Computed properties of Ag2PbPBr (Cmmm)

This crystal was modelled from K2PbPCl (Cmmm; itself a randomly generated crystal) by replacing Cl by Br, then replacing K by Ag.

VASP relaxed the cell in r2SCAN, with PBE PAW potentials (P, Br, Ag, Pb_d), a 450 eV cutoff, Gaussian smearing of 0.1 eV. A copy was also relaxed with PBE (VASP) and the machine-learned potential PET-OMAD-S.

Computing times, on virtual CPUs of a shared server
Method | k-points | One run
r2SCAN (VASP) | 6×6×7 | not given
r2SCAN (GPAW) | 6×6×7 | 2.4 min on 4 CPUs
PBE (VASP) | 6×6×7 | not given
SCAN (VASP) | 6×6×7 | not given
PET-OMAD-S | n/a | under 1 s on 1 CPU
One run is the wall time to compute the 5-atom cell from scratch, at fixed geometry with those k-points, plus any analysis of its bands, orbitals and charges, which differs between methods.

The cell's proportions changed by 53% as it relaxed. A machine-learned potential finds that this structure, once disturbed, distorts and gains at least 275 meV per atom. The density of states is a broadened average over interpolated bands, and can be 20% or more from the value at the Fermi level itself. The formation energy's elemental references include the Br2 molecule and orthorhombic P.

The crystal is orthorhombic (Cmmm). Its primitive cell in extended XYZ format, in Å:
5
Lattice="2.8459 -3.767 0 2.8459 3.767 0 0 0 5.9058" pbc="T T T"
P 2.846 0 2.953
Br 0 0 0
Ag 2.846 -2.412 2.953
Ag 2.846 2.412 2.953
Pb 2.846 0 0

Formation energy (eV/atom): r2SCAN gives 0.020, PBE gives 0.059, PET-OMAD-S gives 0.086
Volume per atom (Å³): r2SCAN gives 25.33, PBE gives 25.97, PET-OMAD-S gives 24.03
Density of states at E_F (states/eV per atom): r2SCAN gives 0.29, PBE gives 0.31
Highest phonon at Γ (cm⁻¹): PET-OMAD-S gives 309

It has no band gap in r2SCAN.

At 0 K, PBE finds it unstable against strain.